Relaxed surfaces of KSH (P21/m)

Miller indices refer to the conventional cell with roughly a = 7.1 Å, b = 4.9 Å, c = 4.3 Å, beta = 115.8°. A slab's termination, or an adsorbate's site, needn't be the most stable one. Unless it was free, the lattice is the bulk crystal's, which may come from another functional.

A (100) slab (4 H, 4 K and 4 S atoms), relaxed in r2SCAN:
12
Lattice="4.3495 0 0 0 4.9332 0 0 0 27.1328" pbc="T T F"
H 1.45 3.7 7.562
S 0.719 3.7 8.69
K 2.939 1.233 8.838
K 1.314 3.7 11.859
S 3.542 1.233 12.009
H 2.538 1.233 12.905
H 3.048 3.7 14.228
S 2.044 3.7 15.124
K 4.272 1.233 15.274
K 2.648 3.7 18.295
S 0.517 1.233 18.443
H 4.136 1.233 19.57

A (100) slab (4 H, 4 K and 4 S atoms), relaxed in r2SCAN:
12
Lattice="4.3495 0 0 0 4.9332 0 0 0 25.4209" pbc="T T F"
K 0.06 3.7 7.818
S 2.258 1.233 7.89
H 1.336 1.233 8.87
H 1.819 3.7 10.171
S 0.8 3.7 11.049
K 3.036 1.233 11.164
K 1.314 3.7 14.257
S 3.55 1.233 14.372
H 2.531 1.233 15.25
H 3.014 3.7 16.551
S 2.091 3.7 17.531
K 4.29 1.233 17.603

A (11-1) slab (10 H, 10 K and 10 S atoms), relaxed in r2SCAN:
30
Lattice="6.5768 0 0 -0.8178 6.5356 0 0 0 30.2848" pbc="T T F"
H 1.859 2.129 7.518
K 4.733 1.543 8.696
S 1.408 1.63 8.682
S 4.264 4.837 8.709
K 0.95 4.928 8.763
H 3.62 4.103 9.634
H 5.803 2.924 11.021
K 1.896 2.012 11.864
S 5.149 2.144 11.901
S 1.419 5.311 11.941
K 4.673 5.455 11.949
H 0.741 4.564 12.831
H 2.948 3.37 14.239
K 5.601 2.475 15.099
S 2.277 2.606 15.12
S 5.13 5.782 15.165
K 1.806 5.913 15.186
H 4.459 5.018 16.046
H 0.089 3.824 17.454
K 2.734 2.932 18.336
S 5.988 3.077 18.343
S 2.258 6.243 18.384
K 5.511 6.376 18.421
H 1.604 5.464 19.264
H 3.787 4.285 20.651
K -0.12 3.46 21.522
S 0.24 0.222 21.603
K 3.491 0.309 21.589
S 3.143 3.551 21.576
H 5.548 6.259 22.766

A (21-1) slab (10 H, 10 K and 10 S atoms), relaxed in r2SCAN:
30
Lattice="6.5768 0 0 2.8825 7.7078 0 0 0 30.2055" pbc="T T F"
H 5.392 3.637 7.705
S 5.306 3.11 8.935
K 2.022 3.027 9.103
S 2.194 0.191 10.43
K 5.465 0.348 10.378
H 3.087 5.482 10.613
H 1.635 0.025 11.642
K 5.608 4.918 11.57
S 2.262 5.053 11.585
S 5.973 2.041 13.091
K 2.653 2.186 13.098
H 6.614 7.141 13.216
H 5.309 1.719 14.216
K 2.721 6.685 14.399
S 5.971 6.827 14.354
K 6.328 3.956 15.807
S 3.078 3.814 15.852
H 0.857 1.215 15.99
H 2.434 3.501 16.99
K 3.513 0.748 17.108
S 6.77 0.893 17.115
H 4.531 2.908 18.564
S 6.787 5.588 18.62
K 3.441 5.723 18.635
H 5.961 5.159 19.593
K 7.278 2.586 19.828
S 3.972 2.742 19.776
K 7.026 7.614 21.103
S 3.742 7.531 21.27
H 3.656 7.004 22.501

A (10-1) slab (8 H, 8 K and 8 S atoms), relaxed in r2SCAN:
24
Lattice="4.9332 0 0 0 6.5866 0 0 0 32.9027" pbc="T T F"
H 1.233 2.471 7.656
S 1.233 2.4 8.995
K 1.233 5.702 9.207
K 3.7 2.551 10.94
S 3.7 5.933 11.187
H 1.233 3.805 12.003
H 3.7 5.114 12.253
S 1.233 3.136 13.169
K 1.233 6.479 13.348
K 3.7 3.393 15.287
S 3.7 0.148 15.444
H 1.233 4.616 16.299
H 3.7 6.054 16.604
S 1.233 3.935 17.459
K 1.233 0.69 17.615
K 3.7 4.191 19.555
S 3.7 0.947 19.733
H 1.233 5.556 20.65
H 3.7 0.278 20.899
S 1.233 4.737 21.716
K 1.233 1.533 21.962
K 3.7 4.968 23.695
S 3.7 1.683 23.908
H 3.7 1.612 25.246
